Relaxed structures: amorphous Si31As12Se57

A learned potential made each cell by melting and quenching, and DFT then relaxed it at 0 K.

A cell of the glass, with its volume free (12 As, 57 Se and 31 Si atoms), relaxed in r2SCAN+rVV10:
100
Lattice="14.5111 0 0 0 14.5111 0 0 0 14.5111" pbc="T T T"
Si 7.226 9.96 0.018
Si 3.815 10.35 0.206
Si 0.211 10.165 0.628
Se 4.444 0.1 0.734
Se 6.549 7.883 0.651
Si 10.357 3.896 0.957
Se 9.292 10.246 1.002
As 5.754 11.486 1.001
Si 13.182 13.023 1.435
Se 6.924 2.522 1.515
Se 8.339 13.72 1.456
Se 0.863 13.659 1.655
Se 1.004 4.926 1.781
Se 8.855 5.523 1.752
Si 0.775 7.194 1.826
Si 6.392 0.321 1.946
Se 12.948 10.805 1.927
As 2.187 10.49 1.973
As 2.788 8.154 2.607
Si 8.544 11.72 2.635
Se 11.002 3.102 3.04
Se 12.27 14.306 3.068
Si 14.506 0.029 3.601
Si 6.264 2.56 3.646
Se 13.862 7.621 3.568
Si 9.55 4.701 3.735
Se 6.81 10.966 3.891
Se 4.506 3.963 4.019
Se 0.594 2.175 4.062
Se 5.893 0.399 4.19
As 10.315 11.652 4.31
Si 1.456 7.797 4.542
Se 6.481 7.155 4.677
Se 7.895 3.579 5.071
Se 10.477 6.214 5.179
Si 5.972 5.077 5.305
Se 2.135 5.829 5.318
As 8.606 10.015 5.289
Se 0.58 13.492 5.534
Se 9.699 13.616 5.555
Se 1.683 9.687 5.803
Si 0.932 1.187 6.118
Se 3.13 1.669 6.767
As 13.254 4.089 6.767
Se 3.9 12.5 6.771
Si 9.246 6.346 7.138
As 6.993 7.214 7.075
Se 8.106 10.95 7.424
Se 5.815 5.102 7.529
As 0.652 5.186 7.535
Si 9.85 12.411 7.482
Se 14.09 2.03 7.75
Si 1.567 8.661 7.829
Se 11.898 11.398 7.775
Se 14.206 7.373 7.965
Se 3.565 7.588 8.026
Si 3.796 14.426 8.035
Se 10.284 7.98 8.388
Se 9.306 4.6 8.607
Si 3.197 11.694 8.804
Se 5.829 0.653 8.851
Se 1.32 10.469 9.217
Se 9.717 13.581 9.434
Se 5.283 11 9.458
Se 2.447 13.65 9.705
Si 10.275 6.261 9.871
Si 11.564 12.267 9.855
Se 3.046 4.318 9.96
Si 3.571 6.538 10.049
Se 12.342 5.727 10.624
Se 13.381 13.383 10.641
Se 5.7 6.724 10.908
Si 5.487 1.016 11.119
Se 2.31 7.721 11.527
Se 6.353 3.109 11.574
Si 5.148 10.416 11.647
Se 11.245 10.817 11.612
Se 3.328 1.344 11.791
Se 12.486 2.101 11.787
Si 4.112 3.496 11.834
As 10.242 2.911 11.889
Se 9.222 6.573 11.908
Si 4.475 8.266 12.069
Se 6.712 13.903 12.224
Se 7.399 10.296 12.259
Se 0.433 5.049 12.413
Si 10.967 5.147 12.368
Si 12.821 12.212 12.529
As 3.531 11.762 12.755
Se 0.33 11.355 13.157
Si 13.497 3.476 13.281
Si 5.243 13.034 13.781
Se 3.823 4.416 13.918
Se 9.495 2.283 14.088
Se 11.997 13.645 14.106
Si 1.568 4.237 14.196
Se 0.536 2.171 14.349
As 12.116 5.093 14.445
As 4.28 7.981 14.387
Se 14.487 8.031 14.376

A cell of the glass, with its volume free (12 As, 57 Se and 31 Si atoms), relaxed in r2SCAN+rVV10:
100
Lattice="14.4482 0 0 0 14.4482 0 0 0 14.4482" pbc="T T T"
Se 9.089 0.688 0.347
Si 10.418 11.082 0.374
Si 11.355 0.298 0.461
Si 3.138 1.423 0.522
Se 10.329 6.614 0.574
Si 13.758 5.171 0.68
Si 8.738 8.183 1.069
Se 4.639 9.356 1.198
Si 13.18 1.696 1.264
Se 8.689 3.927 1.257
Se 11.752 12.695 1.393
Se 12.156 3.747 1.527
Si 0.795 9.198 1.469
Se 2.377 3.29 1.613
Si 6.8 5.123 1.674
Se 2.037 7.191 1.991
Se 3.109 14.111 2.017
Si 8.298 1.891 2.225
Se 13.184 8.595 2.197
Se 9.599 9.975 2.209
Si 14.227 6.563 2.489
Se 7.273 7.212 2.549
Si 3.22 9.101 2.969
Se 1.613 10.677 3.004
As 5.967 1.881 3.054
Se 13.941 0.676 3.207
Se 5.662 4.253 3.427
Si 1.746 0.47 3.655
Se 8.894 13.098 3.837
Se 10.636 7.2 4.047
Se 13.769 5.22 4.234
Si 8.901 0.891 4.299
As 10.991 2.061 4.548
Se 2.786 2.106 4.908
Se 4.38 8.689 4.852
Se 9.332 3.661 5.291
As 11.38 9.095 5.345
Se 1.789 13.278 5.277
As 5.592 13.766 5.285
As 6.803 1.506 5.394
Se 12.343 12.469 5.415
Si 10.071 12.305 5.625
Si 10.064 5.768 5.714
Se 9.26 10.186 5.688
Se 2.592 5.427 5.887
Si 3.477 0.221 6.042
Si 0.419 6.102 6.025
Se 0.72 8.362 6.162
Si 2.923 7.64 6.356
Se 7.969 6.317 6.522
Se 12.289 1.765 6.574
Si 12.008 14.034 7.073
Se 6.285 12.777 7.363
Si 11.565 5.969 7.503
Se 9.803 13.582 7.525
Se 13.68 5.046 7.682
As 11.753 8.331 7.748
Se 3.398 0.639 8.283
Se 4.084 7.878 8.252
Se 9.582 8.686 8.646
Si 8.715 6.538 8.684
Se 13.639 13.912 8.688
Si 4.748 13.371 8.962
Se 10.354 4.978 9.149
As 3.715 5.553 9.19
Se 3.502 11.55 9.537
As 6.58 4.249 9.69
Se 12.245 10.862 9.766
Se 1.424 5.709 10.161
Se 7.074 6.586 10.186
Si 12.418 13.035 10.406
As 5.41 10.5 10.664
Se 5.856 14.133 10.843
Se 10.612 14.356 10.951
Se 9.012 11.166 11.218
Se 10.81 7.711 11.319
Si 10.974 9.978 11.468
As 3.324 5.913 11.564
Se 7.38 3.217 11.705
Se 3.599 3.509 11.844
Se 4.305 8.962 12.106
Se 12.991 2.434 12.163
Si 5.428 12.341 12.196
Se 13.622 13.148 12.326
Si 12.073 0.377 12.64
Si 5.541 3.479 13.023
Se 13.408 6.379 13.226
Se 1.747 0.784 13.258
Se 3.414 12.39 13.314
Si 8.513 11.032 13.419
Si 11.555 7.722 13.467
Se 7.814 8.838 13.559
As 12.111 10.023 13.571
Si 0.082 2.228 13.835
Se 1.118 9.75 13.769
Si 3.399 10.186 13.828
Se 6.855 12.47 13.986
As 1.259 4.264 14.149
Se 5.538 5.476 14.242
Se 5.329 1.506 14.263

A cell of the glass, with its volume free (12 As, 57 Se and 31 Si atoms), relaxed in r2SCAN+rVV10:
100
Lattice="14.4061 0 0 0 14.4061 0 0 0 14.4061" pbc="T T T"
Se 3.491 1.454 0.346
Si 3.04 3.676 0.289
Se 0.641 3.596 0.355
Se 1.465 9.322 0.678
Si 6.202 4.228 0.776
Se 7.352 6.234 0.819
Se 4.819 10.717 0.809
Si 12.03 7.224 0.996
Si 1.509 12.884 1.243
Se 10.192 13.68 1.176
Si 12.423 14.188 1.21
Si 14.15 5.553 1.305
Si 2.736 10.887 1.719
Se 5.667 13.808 1.692
Se 7.606 2.758 1.813
Se 4.221 4.808 1.87
Si 2.139 0.597 2.008
Se 13.782 12.5 2.047
Se 12.038 5.195 2.081
Si 0.368 2.149 2.252
Se 12.559 1.714 2.416
Se 12.591 8.876 2.476
Si 0.454 8.591 2.581
Si 5.789 11.746 2.637
Se 7.843 10.83 2.793
Se 1.134 6.405 2.87
Si 6.706 0.954 3.043
As 9.171 0.203 3.256
Se 4.442 8.044 3.406
Si 3.237 9.978 3.765
Se 11.093 11.506 3.862
Se 0.866 3.449 4.033
Si 9.001 12.389 4.043
As 3.029 0.241 4.171
As 4.743 2.067 4.195
Se 9.432 7.762 4.481
Se 1.088 9.621 4.544
Se 6.344 5.423 4.698
Se 4.643 11.522 4.693
Si 1.294 1.498 5.21
Se 6.537 0.809 5.317
As 8.593 5.708 5.476
Si 5.098 7.246 5.454
Se 13.708 0.418 5.742
Si 10.666 10.931 6.03
Si 10.54 8.584 6.297
Se 8.714 12.1 6.328
Se 12.759 7.955 6.443
Se 3.225 6.588 6.592
As 6.524 8.618 6.81
Se 12.495 3.911 6.989
Se 12.487 11.636 7.248
As 1.782 2.403 7.334
Si 13.802 2.032 7.381
As 7.793 6.629 7.602
Se 2.212 0.105 8.028
Si 13.201 9.591 7.964
Se 1.063 9.89 8.005
Se 9.702 7.839 8.302
Se 7.009 0.361 8.636
As 4.515 6.043 8.56
As 5.474 12.877 8.654
Si 11.8 3.464 9.123
As 5.702 8.139 9.098
Se 12.947 1.506 9.434
Se 4.504 2.596 9.594
Se 9.545 3.215 9.593
Se 4.103 9.865 9.693
Se 7.126 11.452 9.693
Si 2.076 8.826 9.752
Se 10.353 13.398 9.849
Si 3.232 0.716 9.961
Se 1.247 4.915 10.014
Se 12.28 9.115 10.018
Si 2.785 6.594 10.074
Si 8.115 13.463 10.141
Se 14.076 12.596 10.502
Se 12.214 5.162 10.611
Se 4.301 13.326 10.778
Si 2.789 3.426 10.855
Si 10.064 4.714 11.245
Si 13.67 10.45 11.222
Se 1.708 1.532 11.465
Se 8.555 6.428 11.465
Se 1.144 9.287 11.763
Se 3.745 6.749 12.211
As 10.318 13.034 12.248
As 8.089 14.195 12.409
Se 9.119 10.908 12.5
Si 3.802 4.501 12.648
Si 14.016 12.79 12.785
Se 5.871 3.557 12.991
Se 12.802 10.896 13.294
Se 7.28 12.161 13.396
Se 1.805 12.71 13.372
Se 13.119 0.374 13.502
Se 10.057 4.019 13.452
Si 9.022 6.037 13.682
Se 13.751 6.856 13.908
Se 10.177 7.956 14.364

A cell of the glass, with its volume free (12 As, 57 Se and 31 Si atoms), relaxed in r2SCAN+rVV10:
100
Lattice="14.305 0 0 0 14.305 0 0 0 14.305" pbc="T T T"
Se 0.441 12.604 0.056
Si 5.241 14.059 0.196
Se 8.379 4.415 0.414
Se 4.979 11.853 0.719
As 3.518 1.263 0.76
Si 7.81 6.604 0.885
Si 0.145 0.408 0.97
As 5.522 2.753 0.966
Se 6.997 0.844 1.222
Si 12.703 3.119 1.254
Se 12.301 0.874 1.536
Se 0.631 3.715 1.517
Se 5.774 7.158 1.785
As 9.787 9.995 1.946
Se 10.444 12.321 2.167
Se 9.13 7.011 2.695
Se 7.585 10.353 2.952
Se 1.64 11.141 3.018
As 3.503 0.342 3.075
Se 11.865 4.196 3.094
As 1.02 0.121 3.193
Si 7.214 8.167 3.293
Se 12.904 9.266 3.37
Si 14.086 3.88 3.635
Si 11.174 10.803 3.757
Se 3.367 8.081 4.133
As 3.609 2.495 4.265
Si 14.176 10.736 4.512
Se 0.895 5.634 4.597
Se 0.143 1.828 4.705
Se 7.321 3.602 4.653
Si 2.769 10.202 4.733
Se 4.682 11.425 4.945
As 12.715 12.488 5.012
Si 5.74 2.092 5.275
Se 6.519 14.249 5.331
Se 6.89 7.803 5.549
Se 9.724 5.835 5.749
Se 10.041 10.057 5.668
Si 4.67 7.728 5.961
Se 1.165 10.102 6.336
Si 2.822 1.727 6.429
Se 4.367 5.466 6.395
Si 8.448 4.15 6.582
Si 14.099 5.961 6.589
Si 11.319 11.615 6.693
Se 12.54 7.608 6.767
Se 10.024 13.52 6.864
Se 12.836 4.117 6.994
As 2.167 13.725 6.958
Si 5.067 11.126 7.176
Si 11.306 5.782 7.367
Si 5.73 0.04 7.488
Se 4.948 2.222 7.515
Se 9.801 2.658 7.674
Se 4.273 9.036 7.838
As 1.553 3.155 7.886
Se 7.27 10.945 7.852
Si 2.871 5.171 8.108
Se 1.274 6.768 8.166
Se 7.22 4.89 8.359
Si 8.502 12.848 8.401
As 4.056 12.945 8.383
Se 12.339 10.997 8.696
As 0.764 0.298 9.022
Se 7.311 0.364 9.031
Si 9.142 4.102 9.352
Se 10.653 5.804 9.56
Se 2.395 1.939 9.762
Se 4.213 5.143 9.972
Se 12.976 2.841 10.152
Se 9.323 9.169 10.247
Si 10.754 10.943 10.349
Se 9.434 12.774 10.471
Se 13.252 7.973 10.568
Se 1.262 12.914 10.735
Se 8.882 2.899 11.296
Se 7.387 6.318 11.584
Se 5.834 10.019 11.654
Si 2.989 5.836 11.776
Se 2.667 8.095 11.783
Se 0.859 5.095 11.953
Si 12.81 2.109 12.149
Si 0.525 7.357 12.091
Si 8.052 9.663 12.157
Se 12.088 14.216 12.2
Se 5.671 13.852 12.253
Se 11.8 10.881 12.415
Si 14.292 13.747 12.428
Si 12.25 8.636 12.514
Si 7.531 4.271 12.583
As 5.345 3.233 12.786
Si 6.192 11.769 13.074
Se 0.68 1.574 13.175
Si 8.497 7.595 13.165
Se 10.738 7.177 13.436
Se 11.868 3.701 13.533
Se 8.409 11.436 13.536
Se 4.292 5.261 13.575
Se 13.967 8.268 13.994

A cell of the glass, with its volume free (12 As, 57 Se and 31 Si atoms), relaxed in r2SCAN+rVV10:
100
Lattice="14.4703 0 0 0 14.4703 0 0 0 14.4703" pbc="T T T"
Se 4.045 10.683 0.003
Se 7.678 0.586 0.468
Se 8.958 9.284 0.544
Se 12.435 9.592 0.617
Se 3.486 1.995 0.709
Si 3.388 4.236 1.198
Se 14.322 0.884 1.349
Si 10.972 4.291 1.469
Se 8.677 4.325 1.594
Si 1.636 2.1 2.049
Se 1.243 4.346 1.978
As 6.407 11.744 2.189
Si 7.873 13.638 2.232
Se 12.097 6.111 2.297
Si 8.566 10.686 2.321
As 10.084 12.594 2.348
Se 5.123 4.67 2.589
Se 0.874 12.354 2.558
Se 11.494 2.731 3.044
Se 1.069 8.887 3.126
Si 0.254 14.374 3.378
Se 7.371 0.625 3.939
Si 11.847 4.731 4.132
Se 8.672 9.192 4.105
Se 1.913 1.265 4.171
Se 4.669 8.246 4.154
Si 0.825 10.85 4.233
Si 4.352 5.955 4.347
Se 12.874 14.387 4.724
Si 2.564 8.676 4.884
As 2.197 5.37 4.967
Se 9.999 5.414 5.306
Se 9.715 12.492 5.271
Se 13.326 10.709 5.426
As 13.942 7.081 5.471
Se 2.61 10.88 5.642
Si 7.754 13.629 5.623
Se 6.123 5.293 5.735
Si 8.297 10.741 5.727
Se 6.3 11.853 5.677
As 13.519 4.619 5.818
Si 13.331 12.797 6.332
As 1.734 7.17 6.545
Se 9.527 1.822 6.652
Se 5.762 1.323 6.975
Si 11.588 5.446 6.953
As 12.169 7.721 7.245
As 4.672 5.904 7.494
As 7.862 0.36 7.684
Se 0.651 13.329 7.701
Se 8.952 10.114 7.828
Se 5.126 9.241 7.94
Se 11.655 12.925 7.895
Se 3.469 3.892 8.016
Se 13.112 1.881 8.053
Si 10.87 2.311 8.435
Si 5.132 2.569 8.781
Si 13.31 14.184 8.814
Se 10.802 4.561 8.895
Si 7.198 9.043 8.885
Se 4.688 12.67 8.869
Se 8.069 6.945 9.052
Si 13.421 7.681 9.201
Si 6.182 5.656 9.321
Se 7.047 3.567 9.56
Se 13.756 9.948 9.573
Si 4.879 10.581 9.791
Se 0.64 6.288 9.9
Se 10.177 1.295 10.341
Se 3.777 1.546 10.306
Si 4.628 13.952 10.742
Se 2.961 9.876 10.82
Se 13.585 3.163 10.903
Se 4.635 6.252 10.892
Se 6.821 10.082 10.895
Se 11.998 7.249 11.127
Se 13.415 13.97 11.087
Si 12.204 1.425 11.446
Si 12.586 9.528 11.46
Se 10.606 10.57 11.743
Se 6.701 13.939 11.657
Si 14.024 6.324 11.956
Se 2.941 13.5 12.22
Se 9.865 4.877 12.491
Si 2.842 11.256 12.638
Si 5.373 5.501 12.915
As 13.805 4.215 13.081
Se 6.379 3.48 13.236
Si 13.909 9.569 13.364
Se 0.664 7.662 13.464
Se 0.686 11.45 13.466
Se 11.533 1.531 13.622
Si 11.506 3.833 13.703
Se 7.003 6.871 13.714
Si 8.074 4.869 13.949
Se 3.313 5.626 13.865
As 5.736 14.068 13.885
Si 10.619 10.555 14.066
As 6.302 11.633 14.196
Se 10.197 12.723 14.349

A cell of the glass, with its volume free (12 As, 57 Se and 31 Si atoms), relaxed in r2SCAN+rVV10:
100
Lattice="14.6316 0 0 0 14.6316 0 0 0 14.6316" pbc="T T T"
Se 8.667 2.921 0.112
Se 14.189 4.545 0.164
Se 3.274 11.036 0.297
Si 8.686 12.985 0.694
Si 7.809 9.429 0.783
As 12.192 12.524 1.034
Se 9.566 10.889 1.117
Si 5.197 11.719 1.325
Si 13.432 14.55 1.256
Se 11.811 1.565 1.396
Si 14.201 6.482 1.423
Se 8.463 7.345 1.451
Si 6.138 0.217 2.1
Se 12.104 7.082 2.152
Se 6.067 9.798 2.208
Se 3.11 6.755 2.437
Se 8.427 14.457 2.423
As 5.887 4.102 2.646
Se 4.728 13.253 2.941
Se 14.607 10.243 3.149
Se 0.044 0.129 3.174
Si 12.76 11.612 3.176
Se 2.096 3.236 3.271
As 0.9 6.902 3.363
Si 3.748 4.815 3.458
Se 13.236 3.811 3.703
As 5.524 1.887 3.782
Se 9.73 5.078 3.829
Si 11.931 5.685 3.96
Si 0.644 4.703 4.221
As 11.302 10.193 4.436
Si 13.31 13.438 4.458
As 6.468 5.352 4.728
Se 9.231 11.429 4.787
Se 7.65 1.729 4.861
Se 3.013 10.39 5.02
Se 11.417 14.581 5.063
Si 0.716 10.558 5.307
Se 4.224 5.178 5.649
Se 12.539 6.807 5.847
Si 9.384 4.491 6.03
Se 3.113 14.152 6.047
Si 10.48 12.77 6.121
Se 0.214 1.584 6.186
As 7.239 3.57 6.326
Se 6.057 11.802 6.258
Se 1.026 5.274 6.427
As 14.236 12.404 6.375
Se 11.2 3.253 6.654
As 12.125 11.106 6.676
Se 0.607 8.933 6.976
Si 2.792 9.585 7.171
Si 11.6 5.362 7.426
Si 4.376 12.829 7.424
Si 1.843 0.713 7.521
Si 0.821 3.316 7.54
Se 9.482 6.188 7.584
Se 9.175 13.896 7.649
Se 4.119 7.827 7.88
Si 7.316 12.599 8.048
Se 2.86 2.595 8.286
Se 2.788 11.44 8.51
Se 12.469 1.444 8.947
Se 5.678 14.024 8.887
Si 13.812 3.3 9.276
Se 1.116 14.063 9.258
Se 12.659 5.308 9.454
Se 7.91 10.926 9.492
As 5.486 10.708 9.603
Si 5.131 8.378 9.92
Se 7.092 7.163 10.04
Si 14.089 0.625 10.306
Se 4.47 4.573 10.553
Se 7.989 3.626 10.882
Se 0.162 2.605 11.249
Si 6.502 5.321 11.295
Se 0.973 6.04 11.258
Se 12.997 13.626 11.488
Si 3.21 6.019 11.789
Se 3.913 8.199 11.827
Se 5.425 11.555 11.898
Se 1.621 12.028 11.888
Se 11.12 2.496 12.323
Si 9.334 3.858 12.744
Se 10.051 6.052 12.883
Se 7.628 9.073 13.149
Si 3.549 12.335 13.068
Si 14.548 13.019 13.062
Se 9.787 13.984 13.543
Se 6.412 5.566 13.584
Si 0.914 5.904 13.564
Se 3.75 14.584 13.565
Si 8.193 6.972 13.841
Se 3.072 5.28 13.923
Si 10.378 1.463 14.235
Se 0.413 0.247 14.29
As 6.037 0.325 14.284
Se 13.702 11.296 14.263
As 6.641 12.6 14.287
Se 0.307 7.932 14.442
